Relaxed surfaces of Sc5ZrC4 (C2/m)

Miller indices refer to the conventional cell with roughly a = 14.5 Å, b = 3.3 Å, c = 6.7 Å, beta = 103.0°. A slab's termination, or an adsorbate's site, needn't be the most stable one. Unless it was free, the lattice is the bulk crystal's, which may come from another functional.

A (100) slab (8 C, 10 Sc and 2 Zr atoms, net moment 0.5 μB), relaxed in RPBE:
20
Lattice="3.3547 0 0 0 6.7412 0 0 0 26.877" pbc="T T F"
C 0 0.12 7.57
Sc 1.677 1.613 7.605
Sc 1.677 5.361 7.607
Zr 0 0.1 9.905
C 1.677 1.834 9.869
Sc 0 3.491 9.858
C 1.677 5.148 9.872
Sc 1.677 1.681 12.147
C 0 0.167 12.271
Sc 1.677 5.335 12.264
Sc 0 0.004 14.613
C 1.677 5.172 14.606
Sc 0 3.658 14.73
C 0 0.191 17.005
Sc 1.677 1.847 17.019
C 0 3.505 17.008
Zr 1.677 5.239 16.972
Sc 0 3.726 19.272
C 1.677 5.219 19.307
Sc 0 6.719 19.27

A (100) slab with N added as an adsorbate (16 C, 1 N, 20 Sc and 4 Zr atoms, net moment 2.7 μB), relaxed in RPBE with the first 26 atoms held:
41
Lattice="6.7094 0 0 0 6.7412 0 0 0 26.877" pbc="T T F"
C 0 0.119 6.321
C 3.355 0.119 6.321
Sc 1.677 1.612 6.355
Sc 5.032 1.612 6.355
Sc 1.677 5.361 6.357
Sc 5.032 5.361 6.357
C 1.677 1.833 8.619
C 5.032 1.833 8.619
Sc 0 3.491 8.607
Sc 3.355 3.491 8.607
C 1.677 5.147 8.622
C 5.032 5.147 8.622
Zr 0 0.1 8.654
Zr 3.355 0.1 8.654
Sc 1.677 1.681 10.896
Sc 5.032 1.681 10.896
C 0 0.167 11.022
C 3.355 0.167 11.022
Sc 1.677 5.336 11.014
Sc 5.032 5.336 11.014
Sc 0 0.003 13.363
Sc 3.355 0.003 13.363
C 1.677 5.172 13.355
C 5.032 5.172 13.355
Sc 0 3.658 13.481
Sc 3.355 3.658 13.481
C 3.362 0.189 15.711
C 6.702 0.189 15.711
Sc 5.032 1.847 15.719
C 3.363 3.507 15.725
C 6.701 3.507 15.725
Zr 1.677 5.242 15.709
Zr 5.032 5.236 15.809
Sc 1.677 1.852 15.913
Sc 0.111 0.066 18.032
Sc 3.244 0.066 18.032
Sc 0.11 3.643 18.032
Sc 3.244 3.643 18.032
C 1.677 5.224 18.006
N 1.677 1.848 18.062
C 5.032 5.223 18.056

A (100) slab with H added as an adsorbate (16 C, 1 H, 20 Sc and 4 Zr atoms, net moment 1.5 μB), relaxed in RPBE with the first 26 atoms held:
41
Lattice="6.7094 0 0 0 6.7412 0 0 0 26.877" pbc="T T F"
C 0 0.119 6.321
C 3.355 0.119 6.321
Sc 1.677 1.612 6.355
Sc 5.032 1.612 6.355
Sc 1.677 5.361 6.357
Sc 5.032 5.361 6.357
C 1.677 1.833 8.619
C 5.032 1.833 8.619
Sc 0 3.491 8.607
Sc 3.355 3.491 8.607
C 1.677 5.147 8.622
C 5.032 5.147 8.622
Zr 0 0.1 8.654
Zr 3.355 0.1 8.654
Sc 1.677 1.681 10.896
Sc 5.032 1.681 10.896
C 0 0.167 11.022
C 3.355 0.167 11.022
Sc 1.677 5.336 11.014
Sc 5.032 5.336 11.014
Sc 0 0.003 13.363
Sc 3.355 0.003 13.363
C 1.677 5.172 13.355
C 5.032 5.172 13.355
Sc 0 3.658 13.481
Sc 3.355 3.658 13.481
Zr 1.678 5.238 15.727
Zr 5.032 5.24 15.715
C 0.002 0.192 15.751
C 3.354 0.192 15.755
Sc 1.678 1.847 15.78
Sc 5.032 1.848 15.772
C 0.002 3.499 15.758
C 3.352 3.499 15.755
Sc 3.369 3.718 18.008
Sc 6.696 3.717 18.006
Sc 3.368 6.728 18.006
Sc 6.697 6.727 18.008
H 1.676 1.845 18.059
C 1.678 5.22 18.06
C 5.032 5.22 18.053

A (100) slab with OH added as an adsorbate (16 C, 1 H, 1 O, 20 Sc and 4 Zr atoms, net moment 1.7 μB), relaxed in RPBE with the first 26 atoms held:
42
Lattice="6.7094 0 0 0 6.7412 0 0 0 26.877" pbc="T T F"
C 0 0.119 6.321
C 3.355 0.119 6.321
Sc 1.677 1.612 6.355
Sc 5.032 1.612 6.355
Sc 1.677 5.361 6.357
Sc 5.032 5.361 6.357
C 1.677 1.833 8.619
C 5.032 1.833 8.619
Sc 0 3.491 8.607
Sc 3.355 3.491 8.607
C 1.677 5.147 8.622
C 5.032 5.147 8.622
Zr 0 0.1 8.654
Zr 3.355 0.1 8.654
Sc 1.677 1.681 10.896
Sc 5.032 1.681 10.896
C 0 0.167 11.022
C 3.355 0.167 11.022
Sc 1.677 5.336 11.014
Sc 5.032 5.336 11.014
Sc 0 0.003 13.363
Sc 3.355 0.003 13.363
C 1.677 5.172 13.355
C 5.032 5.172 13.355
Sc 0 3.658 13.481
Sc 3.355 3.658 13.481
Sc 1.678 1.844 15.701
Zr 1.677 5.237 15.716
Zr 5.032 5.239 15.728
C 0.005 0.195 15.764
C 3.35 0.196 15.764
Sc 5.033 1.845 15.758
C 0.007 3.49 15.764
C 3.348 3.49 15.764
Sc 0.01 3.712 18.006
Sc 3.343 3.711 18.006
Sc 0.01 6.726 18.007
Sc 3.343 6.727 18.007
C 1.677 5.217 18.061
C 5.032 5.217 18.071
O 1.686 1.846 18.492
H 1.687 1.847 19.468

A (100) slab (8 C, 10 Sc and 2 Zr atoms, net moment 2 μB), relaxed in r2SCAN:
20
Lattice="3.3312 0 0 0 6.6896 0 0 0 26.7923" pbc="T T F"
C 0 0.115 7.579
Sc 1.666 1.604 7.598
Sc 1.666 5.312 7.598
Sc 0 3.464 9.829
Zr 0 0.097 9.883
C 1.666 1.827 9.852
C 1.666 5.107 9.86
Sc 1.666 1.668 12.107
C 0 0.166 12.242
Sc 1.666 5.298 12.232
Sc 0 0.009 14.561
C 1.666 5.141 14.551
Sc 0 3.638 14.686
C 0 0.199 16.932
C 0 3.48 16.94
Zr 1.666 5.21 16.91
Sc 1.666 1.843 16.964
Sc 0 3.702 19.195
C 1.666 5.192 19.214
Sc 0 6.684 19.194

A (100) slab with C2Sc5Zr beyond the crystal's formula (14 C, 20 Sc and 4 Zr atoms, net moment 0.7 μB), relaxed in r2SCAN:
38
Lattice="6.6623 0 0 0 6.6896 0 0 0 26.7923" pbc="T T F"
C 0.001 0.137 7.547
Sc 1.572 1.713 7.67
Sc 5.091 1.713 7.67
Sc 1.572 5.245 7.661
Sc 5.091 5.246 7.658
C 1.672 1.819 9.836
C 4.991 1.819 9.839
Sc 3.332 3.477 9.834
C 1.673 5.144 9.824
C 4.989 5.145 9.818
Zr 6.662 0.119 9.93
Sc 0 3.481 9.897
Zr 3.332 0.112 9.974
C 0.002 0.169 12.238
C 3.329 0.166 12.206
Sc 1.662 1.7 12.157
Sc 5 1.698 12.163
Sc 1.66 5.272 12.245
Sc 5.003 5.27 12.244
Sc 3.337 0.035 14.548
Sc 6.656 0.036 14.548
Sc 3.334 3.606 14.635
Sc 6.659 3.608 14.629
C 1.668 5.14 14.586
C 4.994 5.137 14.554
Zr 1.665 5.195 16.818
Sc 4.997 1.826 16.896
Zr 4.997 5.187 16.862
C 0.008 0.162 16.974
C 3.324 0.162 16.969
Sc 1.665 1.83 16.958
C 0.006 3.488 16.954
C 3.325 3.487 16.956
Sc 3.425 0.061 19.131
Sc 6.568 0.061 19.134
Sc 3.425 3.594 19.123
Sc 6.568 3.593 19.122
C 4.996 5.17 19.245

A (100) slab with C2Sc6 beyond the crystal's formula (18 C, 26 Sc and 4 Zr atoms, net moment 5.7 μB), relaxed in r2SCAN:
48
Lattice="3.3312 0 0 0 13.3792 0 0 0 31.6789" pbc="T T F"
Sc 0 3.357 7.615
Sc 0 0.405 7.718
C 1.666 1.894 7.672
Sc 0 6.819 7.799
C 0 0.063 9.869
C 0 6.856 9.895
Sc 1.666 1.678 10.016
Sc 1.666 5.249 10.051
Sc 1.666 8.378 10.091
Sc 1.666 11.934 10.069
Zr 0 0.108 12.332
C 1.666 1.818 12.303
Sc 0 3.464 12.279
C 1.666 5.116 12.298
C 1.666 8.516 12.312
Sc 0 10.158 12.328
C 1.666 11.805 12.299
Zr 0 6.789 12.351
Sc 1.666 1.665 14.561
Sc 1.666 8.353 14.575
C 0 0.16 14.672
Sc 1.666 5.294 14.677
C 0 6.85 14.679
Sc 1.666 11.99 14.678
Sc 0 0.006 17.001
C 1.666 5.146 17
Sc 0 6.702 17.002
C 1.666 11.837 17.007
Sc 0 3.644 17.104
Sc 0 10.332 17.118
Zr 1.666 5.207 19.328
Zr 1.666 11.889 19.347
C 0 0.191 19.379
Sc 1.666 1.838 19.351
C 0 3.48 19.367
C 0 6.88 19.381
Sc 1.666 8.532 19.4
C 0 10.178 19.376
Sc 0 0.063 21.61
Sc 0 3.618 21.588
Sc 0 6.747 21.628
Sc 0 10.318 21.663
C 1.666 5.14 21.784
C 1.666 11.933 21.81
Sc 1.666 5.177 23.88
C 0 10.102 24.007
Sc 1.666 11.591 23.961
Sc 1.666 8.639 24.064

A (100) slab with C2Sc5Zr beyond the crystal's formula (14 C, 20 Sc and 4 Zr atoms, net moment 0.7 μB), relaxed in r2SCAN:
38
Lattice="6.6623 0 0 0 6.6896 0 0 0 26.7923" pbc="T T F"
Sc 1.666 5.375 7.367
Sc 4.999 1.59 7.541
C 0.02 0.111 7.569
C 3.315 0.111 7.571
Sc 1.666 1.657 7.626
Sc 4.999 5.278 7.633
C 1.667 1.82 9.845
C 4.997 1.782 9.836
Sc 3.39 3.42 9.841
Sc 6.605 3.42 9.843
C 4.997 5.117 9.847
Zr 3.383 0.171 9.876
Zr 6.613 0.172 9.883
Sc 1.661 1.699 12.12
C 0.009 0.162 12.211
C 3.323 0.156 12.216
Sc 5.003 1.685 12.163
Sc 5.004 5.267 12.204
Sc 1.655 5.286 12.325
Sc 3.341 0.021 14.468
Sc 6.655 0.04 14.589
Sc 6.656 3.622 14.629
C 4.988 5.145 14.581
C 1.674 5.15 14.577
Sc 3.335 3.608 14.672
C 0 0.19 16.945
Sc 5.054 1.887 16.95
C 3.329 3.487 16.947
Zr 1.614 5.135 16.916
Zr 5.046 5.135 16.909
Sc 1.606 1.887 16.951
C 0 3.524 16.956
Sc 6.66 0.029 19.16
Sc 3.331 3.65 19.166
C 1.682 5.195 19.222
C 4.977 5.196 19.223
Sc 6.66 3.717 19.251
Sc 3.331 6.622 19.425

A (100) slab with O added as an adsorbate (16 C, 1 O, 20 Sc and 4 Zr atoms, net moment 2.4 μB), relaxed in RPBE with the first 20 atoms held:
41
Lattice="6.7094 0 0 0 6.7412 0 0 0 26.877" pbc="T T F"
C 0 0.119 6.321
C 3.355 0.119 6.321
Sc 1.677 1.612 6.355
Sc 5.032 1.612 6.355
Sc 1.677 5.361 6.357
Sc 5.032 5.361 6.357
C 1.677 1.833 8.619
C 5.032 1.833 8.619
Sc 0 3.491 8.607
Sc 3.355 3.491 8.607
C 1.677 5.147 8.622
C 5.032 5.147 8.622
Zr 0 0.1 8.654
Zr 3.355 0.1 8.654
Sc 1.677 1.681 10.896
Sc 5.032 1.681 10.896
C 0 0.167 11.022
C 3.355 0.167 11.022
Sc 1.677 5.336 11.014
Sc 5.032 5.336 11.014
C 5.032 5.166 13.348
Sc 3.374 0.001 13.364
Sc 6.69 0.001 13.364
C 1.677 5.17 13.366
Sc 3.368 3.654 13.484
Sc 6.696 3.655 13.484
C 3.357 0.187 15.749
C 6.706 0.187 15.745
Sc 5.032 1.842 15.699
Zr 1.678 5.24 15.686
C 3.358 3.496 15.75
C 6.706 3.496 15.753
Zr 5.032 5.234 15.777
Sc 1.677 1.846 15.898
Sc 0.076 0.022 18.003
Sc 3.281 0.022 18.001
Sc 0.072 3.678 18.002
Sc 3.285 3.682 18.004
C 1.677 5.218 18.041
O 1.671 1.838 18.055
C 5.031 5.215 18.061

A (201) slab (12 C, 15 Sc and 3 Zr atoms, net moment 4 μB), relaxed in r2SCAN with the first 10 atoms held:
30
Lattice="3.3312 0 0 1.6656 10.8966 0 0 0 27.165" pbc="T T F"
Zr 3.331 7.647 11.831
Sc 1.666 4.974 12.66
C 1.666 8.953 12.93
Sc 3.331 2.121 13.45
C 3.331 6.151 13.668
Sc 3.331 10.196 13.997
C 1.666 3.345 14.326
Sc 1.666 7.375 14.544
C 3.331 0.543 15.064
Sc 3.331 4.521 15.334
Zr 3.331 2.668 7.786
Sc 3.331 10.762 8.415
C 1.666 3.735 8.686
Sc 1.666 7.966 9.155
C 3.331 1.092 9.281
Sc 3.331 5.067 9.806
C 3.331 9.166 9.955
Sc 1.666 2.261 10.404
C 1.666 6.354 10.663
Sc 1.666 10.334 11.095
Zr 1.666 1.809 16.145
Sc 1.666 9.966 16.882
C 3.331 3.268 17.399
C 3.331 4.781 17.531
Sc 3.331 6.999 17.709
C 1.666 0.225 17.998
C 1.666 8.257 18.519
Sc 1.666 4.131 18.687
Sc 3.331 1.403 18.892
Sc 3.331 9.42 19.456

A (001) slab (16 C, 20 Sc and 4 Zr atoms, net moment 1.1 μB), relaxed in r2SCAN:
40
Lattice="6.6623 0 0 1.6656 7.2377 0 0 0 28.0421" pbc="T T F"
Sc 1.672 7.131 7.781
Sc 5.037 2.413 8.749
Sc 1.623 2.478 8.745
C 1.556 0.305 9.126
C 5.112 0.286 9.129
Sc 3.305 5.345 9.864
Sc 6.69 5.339 9.875
C 3.339 3.002 10.039
C 6.656 3.024 10.126
Zr 3.327 0.689 10.749
Zr 6.668 0.725 10.851
C 4.995 5.674 11.307
C 1.668 5.638 11.383
Sc 1.685 3.352 11.693
Sc 4.978 3.367 11.67
C 1.681 1.111 12.404
C 4.983 1.119 12.406
Sc 3.333 6.098 12.829
Sc 6.665 6.126 12.82
Sc 3.33 1.516 13.99
Sc 6.663 1.468 14.052
Sc 1.663 4.124 15.213
Sc 4.994 4.096 15.222
C 1.65 1.873 15.638
C 5.01 1.865 15.636
Sc 3.312 6.87 16.349
Sc 6.681 6.855 16.372
C 6.664 4.548 16.735
C 3.328 4.584 16.659
Zr 3.326 2.26 17.191
Zr 6.667 2.296 17.293
C 5.003 7.199 17.916
C 8.32 7.22 18.003
Sc 1.691 4.877 18.178
Sc 4.969 4.883 18.167
C 1.775 2.679 18.917
C 4.882 2.699 18.913
Sc 1.708 0.506 19.297
Sc 4.956 0.572 19.293
Sc 3.325 3.092 20.261

A (401) slab (16 C, 20 Sc and 4 Zr atoms, net moment 3.6 μB), relaxed in r2SCAN with the first 15 atoms held:
40
Lattice="3.3312 0 0 1.6656 16.5707 0 0 0 26.2339" pbc="T T F"
C 3.331 16.096 11.032
C 1.666 10.627 11.068
Sc 3.331 0.925 11.698
Sc 1.666 6.716 11.847
Sc 3.331 12.106 11.772
C 3.331 8.115 12.512
C 1.666 13.585 12.477
Sc 1.666 9.525 13.037
Zr 3.331 15.132 13.196
Sc 3.331 4.169 13.355
C 3.331 0.109 13.916
C 1.666 5.579 13.881
Sc 3.331 6.978 14.546
Sc 1.666 1.588 14.621
Sc 1.666 12.769 14.695
Zr 3.331 3.203 7.727
Sc 1.666 8.735 7.691
C 1.666 4.448 8.317
C 3.331 10.094 8.274
Sc 1.666 11.417 8.938
Sc 3.331 6.109 8.963
Sc 1.666 0.639 9.086
C 3.331 2.046 9.574
C 1.666 7.54 9.58
Sc 1.666 3.507 10.355
Zr 3.331 9.088 10.374
Sc 1.666 14.657 10.536
C 3.331 3.139 15.378
C 3.331 14.134 15.467
Sc 1.666 15.612 15.898
Zr 1.666 4.641 16.029
Sc 3.331 10.073 16.204
C 3.331 7.89 16.574
C 1.666 11.513 16.716
C 3.331 6.383 16.856
Sc 3.331 12.861 17.284
Sc 3.331 2.299 17.442
Sc 1.666 7.541 17.854
C 1.666 3.668 18.134
Sc 3.331 4.964 18.759
